Relaxed crystal structures

Hf2BP (P63/mmc), relaxed in r2SCAN:
{"group": "P6_3/mmc", "cell": {"a": 3.499, "c": 12.16}, "sites": [["Hf", "4f", "1/3", "2/3", 0.109], ["P", "2d", "1/3", "2/3", 0.75], ["B", "2a", 0, 0, 0]]}

TiB (P63/mmc), relaxed in r2SCAN:
{"group": "P6_3/mmc", "cell": {"a": 3.009, "c": 11.271}, "sites": [["Ti", "4f", "1/3", "2/3", 0.1087], ["B", "2b", 0, 0, 0.25], ["B", "2d", "1/3", "2/3", 0.75]]}

Ti2BN (I41/amd), relaxed in r2SCAN:
{"group": "I4_1/amd", "origin": 1, "cell": {"a": 3.064, "c": 34.424}, "sites": [["Ti", "8e", 0, 0, 0.1612], ["Ti", "8e", 0, 0, 0.2786], ["B", "8e", 0, 0, 0.3614], ["N", "8e", 0, 0, 0.2196]]}

Hf2BN (R-3m), relaxed in r2SCAN:
{"group": "R-3m", "cell": {"a": 3.182, "c": 67.728}, "sites": [["Hf", "3a", 0, 0, 0], ["Hf", "6c", 0, 0, 0.0509], ["Hf", "6c", 0, 0, 0.4234], ["Hf", "6c", 0, 0, 0.1276], ["Hf", "3b", 0, 0, 0.5], ["B", "6c", 0, 0, 0.3082], ["B", "6c", 0, 0, 0.3593], ["N", "6c", 0, 0, 0.2621], ["N", "6c", 0, 0, 0.1856]]}

Hf2BN (R3m), relaxed in r2SCAN:
{"group": "R3m", "cell": {"a": 3.176, "c": 68.357}, "sites": [["Hf", "3a", 0, 0, 0], ["Hf", "3a", 0, 0, 0.0501], ["Hf", "3a", 0, 0, 0.0927], ["Hf", "3a", 0, 0, 0.7971], ["Hf", "3a", 0, 0, 0.1684], ["Hf", "3a", 0, 0, 0.8732], ["Hf", "3a", 0, 0, 0.2443], ["Hf", "3a", 0, 0, 0.9496], ["B", "3a", 0, 0, 0.6918], ["B", "3a", 0, 0, 0.359], ["B", "3a", 0, 0, 0.3079], ["B", "3a", 0, 0, 0.6417], ["N", "3a", 0, 0, 0.739], ["N", "3a", 0, 0, 0.4441], ["N", "3a", 0, 0, 0.5207], ["N", "3a", 0, 0, 0.5961]]}

Hf2BN (P-6m2), relaxed in r2SCAN:
{"group": "P-6m2", "cell": {"a": 3.177, "c": 22.656}, "sites": [["Hf", "1a", 0, 0, 0], ["Hf", "2g", 0, 0, 0.1524], ["Hf", "2h", "1/3", "2/3", 0.2692], ["Hf", "2g", 0, 0, 0.3828], ["Hf", "1d", "1/3", "2/3", 0.5], ["B", "2h", "1/3", "2/3", 0.0772], ["B", "2i", "2/3", "1/3", 0.0755], ["N", "2i", "2/3", "1/3", 0.2132], ["N", "2i", "2/3", "1/3", 0.4392]]}
